Relaxed structures from a DFT study of these cases:
- WF6 adsorbed on bare Mo(110)
- the reaction WF6 → WF5* + F* on bare Mo(110)

They can include metastable forms and reference structures, such as a clean host or a free molecule. Learned potentials proposed many of the starting structures, and made any amorphous part.

A slab (F6Mo64W), relaxed in r2SCAN+rVV10 with the first 32 atoms held:
71
Lattice="10.8912 0 0 -3.6304 10.2683 0 0 0 25" pbc="T T F"
Mo 0.908 1.284 6
Mo 3.63 1.284 6
Mo 6.353 1.284 6
Mo 9.076 1.284 6
Mo 0 3.851 6
Mo 2.723 3.851 6
Mo 5.446 3.851 6
Mo 8.168 3.851 6
Mo -0.908 6.418 6
Mo 1.815 6.418 6
Mo 4.538 6.418 6
Mo 7.261 6.418 6
Mo -1.815 8.985 6
Mo 0.908 8.985 6
Mo 3.63 8.985 6
Mo 6.353 8.985 6
Mo 0 0 8.223
Mo 2.723 0 8.223
Mo 5.446 0 8.223
Mo 8.168 0 8.223
Mo -0.908 2.567 8.223
Mo 1.815 2.567 8.223
Mo 4.538 2.567 8.223
Mo 7.261 2.567 8.223
Mo -1.815 5.134 8.223
Mo 0.908 5.134 8.223
Mo 3.63 5.134 8.223
Mo 6.353 5.134 8.223
Mo -2.723 7.701 8.223
Mo 0 7.701 8.223
Mo 2.723 7.701 8.223
Mo 5.446 7.701 8.223
Mo 6.382 1.338 10.395
Mo 9.093 1.274 10.449
Mo 5.43 3.87 10.442
Mo 0.9 8.966 10.436
Mo 0.918 1.27 10.458
Mo 3.641 1.289 10.461
Mo 0.008 3.846 10.457
Mo 2.74 3.841 10.466
Mo 8.179 3.865 10.469
Mo -0.918 6.402 10.457
Mo 1.805 6.422 10.472
Mo 4.519 6.424 10.46
Mo 7.256 6.424 10.461
Mo -1.808 8.977 10.466
Mo 3.631 8.986 10.459
Mo 6.342 8.99 10.454
Mo 5.493 0.061 12.463
Mo 7.274 2.622 12.504
Mo 10.837 -0.001 12.587
Mo 1.802 2.548 12.57
Mo -0.895 2.553 12.585
Mo -1.809 5.128 12.58
Mo 0.899 5.108 12.582
Mo 3.642 5.093 12.594
Mo 6.327 5.143 12.587
Mo 5.41 7.685 12.58
Mo 8.142 7.69 12.571
Mo 4.562 10.231 12.65
Mo 4.505 2.551 12.729
Mo -0.021 7.677 12.672
Mo 2.717 7.664 12.687
Mo -0.926 10.233 12.655
F 6.76 0.116 14.375
F 4.758 1.477 14.595
W 1.111 9.534 14.679
F 0.041 7.866 14.83
F 2.45 8.058 14.828
F -0.752 10.161 14.845
F 1.507 9.994 16.479

A slab (F6Mo64W), relaxed in r2SCAN+rVV10 with the first 32 atoms held:
71
Lattice="10.8912 0 0 -3.6304 10.2683 0 0 0 25" pbc="T T F"
Mo 0.908 1.284 6
Mo 3.63 1.284 6
Mo 6.353 1.284 6
Mo 9.076 1.284 6
Mo 0 3.851 6
Mo 2.723 3.851 6
Mo 5.446 3.851 6
Mo 8.168 3.851 6
Mo -0.908 6.418 6
Mo 1.815 6.418 6
Mo 4.538 6.418 6
Mo 7.261 6.418 6
Mo -1.815 8.985 6
Mo 0.908 8.985 6
Mo 3.63 8.985 6
Mo 6.353 8.985 6
Mo 0 0 8.223
Mo 2.723 0 8.223
Mo 5.446 0 8.223
Mo 8.168 0 8.223
Mo -0.908 2.567 8.223
Mo 1.815 2.567 8.223
Mo 4.538 2.567 8.223
Mo 7.261 2.567 8.223
Mo -1.815 5.134 8.223
Mo 0.908 5.134 8.223
Mo 3.63 5.134 8.223
Mo 6.353 5.134 8.223
Mo -2.723 7.701 8.223
Mo 0 7.701 8.223
Mo 2.723 7.701 8.223
Mo 5.446 7.701 8.223
Mo 2.72 3.846 10.443
Mo 7.283 6.408 10.445
Mo 4.571 6.463 10.403
Mo 3.614 9.003 10.445
Mo 0.895 1.265 10.454
Mo 3.616 1.291 10.467
Mo 6.331 1.291 10.46
Mo 9.067 1.29 10.458
Mo 0.011 3.839 10.467
Mo 5.439 3.864 10.464
Mo 8.157 3.855 10.456
Mo -0.893 6.399 10.46
Mo 1.83 6.416 10.464
Mo -1.806 8.978 10.457
Mo 0.916 8.975 10.457
Mo 6.364 8.999 10.465
Mo 3.704 5.239 12.539
Mo 5.48 7.751 12.497
Mo 8.143 0.007 12.588
Mo 7.238 2.537 12.572
Mo 9.947 2.55 12.574
Mo 9.029 5.127 12.584
Mo -2.707 7.68 12.588
Mo -0.021 7.67 12.573
Mo -0.911 10.228 12.575
Mo 1.823 10.222 12.584
Mo 7.258 10.264 12.574
Mo 1.781 2.518 12.669
Mo 4.473 2.552 12.669
Mo 0.916 5.068 12.668
Mo 6.381 5.093 12.662
Mo 2.675 7.712 12.661
F 5.036 5.059 14.431
F 3.085 6.419 14.443
W 2.966 4.206 14.68
F 1.834 2.599 14.851
F 4.29 2.739 14.855
F 1.138 4.956 14.855
F 3.32 4.695 16.482

A slab (F6Mo64W), relaxed in r2SCAN+rVV10 with the first 32 atoms held:
71
Lattice="10.8912 0 0 -3.6304 10.2683 0 0 0 25" pbc="T T F"
Mo 0.908 1.284 6
Mo 3.63 1.284 6
Mo 6.353 1.284 6
Mo 9.076 1.284 6
Mo 0 3.851 6
Mo 2.723 3.851 6
Mo 5.446 3.851 6
Mo 8.168 3.851 6
Mo -0.908 6.418 6
Mo 1.815 6.418 6
Mo 4.538 6.418 6
Mo 7.261 6.418 6
Mo -1.815 8.985 6
Mo 0.908 8.985 6
Mo 3.63 8.985 6
Mo 6.353 8.985 6
Mo 0 0 8.223
Mo 2.723 0 8.223
Mo 5.446 0 8.223
Mo 8.168 0 8.223
Mo -0.908 2.567 8.223
Mo 1.815 2.567 8.223
Mo 4.538 2.567 8.223
Mo 7.261 2.567 8.223
Mo -1.815 5.134 8.223
Mo 0.908 5.134 8.223
Mo 3.63 5.134 8.223
Mo 6.353 5.134 8.223
Mo -2.723 7.701 8.223
Mo 0 7.701 8.223
Mo 2.723 7.701 8.223
Mo 5.446 7.701 8.223
Mo 0.898 1.291 10.448
Mo 8.183 3.872 10.431
Mo 7.255 6.426 10.441
Mo 0.902 8.978 10.449
Mo 3.62 8.981 10.436
Mo 3.638 1.287 10.472
Mo 6.349 1.274 10.472
Mo 9.065 1.299 10.467
Mo 0.011 3.847 10.457
Mo 2.735 3.843 10.456
Mo 5.459 3.844 10.467
Mo -0.902 6.425 10.463
Mo 1.818 6.413 10.461
Mo 4.538 6.411 10.454
Mo -1.82 8.99 10.454
Mo 6.34 8.994 10.452
Mo -1.819 5.191 12.53
Mo -0.95 10.257 12.547
Mo -0.864 2.53 12.616
Mo 1.799 2.57 12.586
Mo 7.309 2.66 12.645
Mo 0.924 5.131 12.581
Mo 3.648 5.099 12.586
Mo 6.345 5.161 12.593
Mo 0.009 7.716 12.579
Mo 2.703 7.71 12.579
Mo 5.44 7.676 12.556
Mo 8.158 7.697 12.582
Mo 1.864 10.232 12.649
Mo -3.626 10.257 12.569
Mo 4.513 2.576 12.652
Mo 4.463 10.263 12.67
F 5.033 1.233 14.349
F 8.589 2.679 14.42
F 4.975 10.249 14.711
W 7.105 1.3 15.091
F 6.255 2.8 15.789
F 2.599 10.156 15.906
F 8.266 1.485 16.549

A slab (F6Mo64W), relaxed in r2SCAN+rVV10 with the first 32 atoms held:
71
Lattice="10.8912 0 0 -3.6304 10.2683 0 0 0 25" pbc="T T F"
Mo 0.908 1.284 6
Mo 3.63 1.284 6
Mo 6.353 1.284 6
Mo 9.076 1.284 6
Mo 0 3.851 6
Mo 2.723 3.851 6
Mo 5.446 3.851 6
Mo 8.168 3.851 6
Mo -0.908 6.418 6
Mo 1.815 6.418 6
Mo 4.538 6.418 6
Mo 7.261 6.418 6
Mo -1.815 8.985 6
Mo 0.908 8.985 6
Mo 3.63 8.985 6
Mo 6.353 8.985 6
Mo 0 0 8.223
Mo 2.723 0 8.223
Mo 5.446 0 8.223
Mo 8.168 0 8.223
Mo -0.908 2.567 8.223
Mo 1.815 2.567 8.223
Mo 4.538 2.567 8.223
Mo 7.261 2.567 8.223
Mo -1.815 5.134 8.223
Mo 0.908 5.134 8.223
Mo 3.63 5.134 8.223
Mo 6.353 5.134 8.223
Mo -2.723 7.701 8.223
Mo 0 7.701 8.223
Mo 2.723 7.701 8.223
Mo 5.446 7.701 8.223
Mo 3.645 1.27 10.449
Mo 2.682 3.805 10.395
Mo -0.023 3.859 10.443
Mo 4.552 6.431 10.437
Mo 0.897 1.269 10.469
Mo 6.343 1.291 10.455
Mo 9.067 1.287 10.462
Mo 5.444 3.85 10.46
Mo 8.155 3.867 10.461
Mo -0.892 6.406 10.465
Mo 1.814 6.406 10.461
Mo 7.253 6.426 10.472
Mo -1.809 8.979 10.458
Mo 0.924 8.98 10.459
Mo 3.64 8.979 10.466
Mo 6.364 9 10.457
Mo 1.769 2.535 12.503
Mo 3.587 5.066 12.467
Mo 8.17 0.03 12.571
Mo 5.428 0.051 12.588
Mo 7.266 2.607 12.578
Mo 9.968 2.588 12.589
Mo -1.771 5.137 12.593
Mo -2.7 7.718 12.582
Mo 0.014 7.721 12.571
Mo -3.623 10.265 12.58
Mo -0.89 10.261 12.586
Mo 4.581 2.558 12.651
Mo 0.909 5.17 12.723
Mo 6.381 5.158 12.686
Mo 2.753 7.73 12.657
Mo 5.463 7.732 12.673
F 3.976 3.862 14.383
F 2.022 5.286 14.582
W 4.103 6.047 14.679
F 5.941 5.279 14.83
F 2.882 7.588 14.848
F 5.316 7.614 14.832
F 3.791 5.531 16.48

A slab (F6Mo64W), relaxed in r2SCAN+rVV10 with the first 32 atoms held:
71
Lattice="10.8912 0 0 -3.6304 10.2683 0 0 0 25" pbc="T T F"
Mo 0.908 1.284 6
Mo 3.63 1.284 6
Mo 6.353 1.284 6
Mo 9.076 1.284 6
Mo 0 3.851 6
Mo 2.723 3.851 6
Mo 5.446 3.851 6
Mo 8.168 3.851 6
Mo -0.908 6.418 6
Mo 1.815 6.418 6
Mo 4.538 6.418 6
Mo 7.261 6.418 6
Mo -1.815 8.985 6
Mo 0.908 8.985 6
Mo 3.63 8.985 6
Mo 6.353 8.985 6
Mo 0 0 8.223
Mo 2.723 0 8.223
Mo 5.446 0 8.223
Mo 8.168 0 8.223
Mo -0.908 2.567 8.223
Mo 1.815 2.567 8.223
Mo 4.538 2.567 8.223
Mo 7.261 2.567 8.223
Mo -1.815 5.134 8.223
Mo 0.908 5.134 8.223
Mo 3.63 5.134 8.223
Mo 6.353 5.134 8.223
Mo -2.723 7.701 8.223
Mo 0 7.701 8.223
Mo 2.723 7.701 8.223
Mo 5.446 7.701 8.223
Mo 9.034 1.238 10.395
Mo 6.33 1.292 10.443
Mo 0.015 3.864 10.437
Mo 6.368 8.972 10.449
Mo 0.906 1.282 10.46
Mo 3.617 1.299 10.461
Mo 5.462 3.839 10.466
Mo 8.167 3.839 10.461
Mo 2.715 3.859 10.473
Mo -0.898 6.412 10.466
Mo 1.827 6.433 10.457
Mo 4.544 6.412 10.458
Mo 7.277 6.413 10.459
Mo -1.825 8.992 10.454
Mo 0.899 8.988 10.462
Mo 3.62 8.97 10.469
Mo 9.941 2.501 12.465
Mo 4.492 10.237 12.503
Mo 2.727 0.04 12.578
Mo 5.43 0.021 12.589
Mo 4.581 2.569 12.593
Mo 3.652 5.15 12.582
Mo 6.367 5.153 12.571
Mo 0.002 7.73 12.571
Mo 2.73 7.697 12.58
Mo 5.463 7.694 12.585
Mo -2.74 7.752 12.588
Mo 1.845 2.589 12.687
Mo 7.263 2.603 12.727
Mo -1.786 5.163 12.656
Mo 0.924 5.164 12.673
Mo -3.587 10.259 12.651
F 10.321 1.293 14.378
F 8.367 2.721 14.587
W -0.442 3.479 14.679
F 1.395 2.709 14.829
F -1.661 5.021 14.847
F 0.773 5.045 14.831
F -0.753 2.956 16.479

A slab (F6Mo64W), relaxed in r2SCAN+rVV10 with the first 32 atoms held:
71
Lattice="10.8912 0 0 -3.6304 10.2683 0 0 0 25" pbc="T T F"
Mo 0.908 1.284 6
Mo 3.63 1.284 6
Mo 6.353 1.284 6
Mo 9.076 1.284 6
Mo 0 3.851 6
Mo 2.723 3.851 6
Mo 5.446 3.851 6
Mo 8.168 3.851 6
Mo -0.908 6.418 6
Mo 1.815 6.418 6
Mo 4.538 6.418 6
Mo 7.261 6.418 6
Mo -1.815 8.985 6
Mo 0.908 8.985 6
Mo 3.63 8.985 6
Mo 6.353 8.985 6
Mo 0 0 8.223
Mo 2.723 0 8.223
Mo 5.446 0 8.223
Mo 8.168 0 8.223
Mo -0.908 2.567 8.223
Mo 1.815 2.567 8.223
Mo 4.538 2.567 8.223
Mo 7.261 2.567 8.223
Mo -1.815 5.134 8.223
Mo 0.908 5.134 8.223
Mo 3.63 5.134 8.223
Mo 6.353 5.134 8.223
Mo -2.723 7.701 8.223
Mo 0 7.701 8.223
Mo 2.723 7.701 8.223
Mo 5.446 7.701 8.223
Mo 6.343 1.274 10.444
Mo 2.74 3.838 10.444
Mo 8.185 3.884 10.401
Mo 4.534 6.419 10.445
Mo 0.892 8.982 10.436
Mo 6.337 8.997 10.449
Mo 0.914 1.287 10.45
Mo 3.642 1.281 10.47
Mo 9.074 1.287 10.457
Mo 5.437 3.847 10.453
Mo 0.006 3.851 10.457
Mo -0.91 6.427 10.502
Mo 1.808 6.413 10.465
Mo 7.256 6.412 10.478
Mo -1.827 8.993 10.458
Mo 3.618 9 10.463
Mo 1.805 2.578 12.576
Mo 7.257 2.573 12.553
Mo 9.971 2.58 12.577
Mo 9.087 5.047 12.642
Mo 0.967 5.091 12.6
Mo 3.639 5.149 12.576
Mo 6.341 5.173 12.598
Mo -0.031 7.727 12.595
Mo 2.74 7.681 12.573
Mo 5.367 7.75 12.578
Mo 8.051 7.777 12.63
Mo -0.939 10.246 12.586
Mo 1.752 10.212 12.613
Mo 7.268 10.244 12.584
Mo 8.187 0.009 12.714
Mo 4.516 2.602 12.701
F -0.289 6.044 14.043
F 7.874 6.021 14.084
W 6.544 1.592 14.732
F 1.775 10.231 14.751
F 7.964 0.264 14.974
F 4.813 2.479 14.964
F 7.416 2.844 15.79

A slab (F6Mo64W), relaxed in r2SCAN+rVV10 with the first 32 atoms held:
71
Lattice="10.8912 0 0 -3.6304 10.2683 0 0 0 25" pbc="T T F"
Mo 0.908 1.284 6
Mo 3.63 1.284 6
Mo 6.353 1.284 6
Mo 9.076 1.284 6
Mo 0 3.851 6
Mo 2.723 3.851 6
Mo 5.446 3.851 6
Mo 8.168 3.851 6
Mo -0.908 6.418 6
Mo 1.815 6.418 6
Mo 4.538 6.418 6
Mo 7.261 6.418 6
Mo -1.815 8.985 6
Mo 0.908 8.985 6
Mo 3.63 8.985 6
Mo 6.353 8.985 6
Mo 0 0 8.223
Mo 2.723 0 8.223
Mo 5.446 0 8.223
Mo 8.168 0 8.223
Mo -0.908 2.567 8.223
Mo 1.815 2.567 8.223
Mo 4.538 2.567 8.223
Mo 7.261 2.567 8.223
Mo -1.815 5.134 8.223
Mo 0.908 5.134 8.223
Mo 3.63 5.134 8.223
Mo 6.353 5.134 8.223
Mo -2.723 7.701 8.223
Mo 0 7.701 8.223
Mo 2.723 7.701 8.223
Mo 5.446 7.701 8.223
Mo 6.373 1.285 10.431
Mo -0.926 6.388 10.383
Mo 4.531 6.425 10.446
Mo 0.914 8.998 10.441
Mo 6.348 8.98 10.45
Mo 0.934 1.266 10.455
Mo 3.637 1.269 10.47
Mo 9.084 1.278 10.457
Mo 0.014 3.848 10.466
Mo 2.725 3.849 10.47
Mo 8.163 3.843 10.476
Mo 5.45 3.855 10.465
Mo 1.819 6.414 10.474
Mo 7.261 6.414 10.47
Mo -1.81 8.981 10.462
Mo 3.621 8.984 10.466
Mo 8.206 0.017 12.573
Mo 5.494 0.053 12.616
Mo -0.845 2.493 12.565
Mo 1.872 2.542 12.636
Mo 4.589 2.532 12.557
Mo 7.31 2.56 12.601
Mo -1.745 5.131 12.61
Mo 3.688 5.091 12.628
Mo 0.801 5.162 12.603
Mo 6.253 5.182 12.618
Mo -2.724 7.711 12.573
Mo -0.004 7.69 12.561
Mo 5.455 7.697 12.585
Mo -3.616 10.263 12.586
Mo 2.689 0.035 12.725
Mo 2.768 7.691 12.669
F 7.576 4.294 14.043
F 2.098 4.334 14.07
W 0.711 8.644 14.737
F 1.864 10.26 14.752
F 2.44 7.741 14.939
F -0.69 10.002 14.971
F -0.17 7.43 15.827
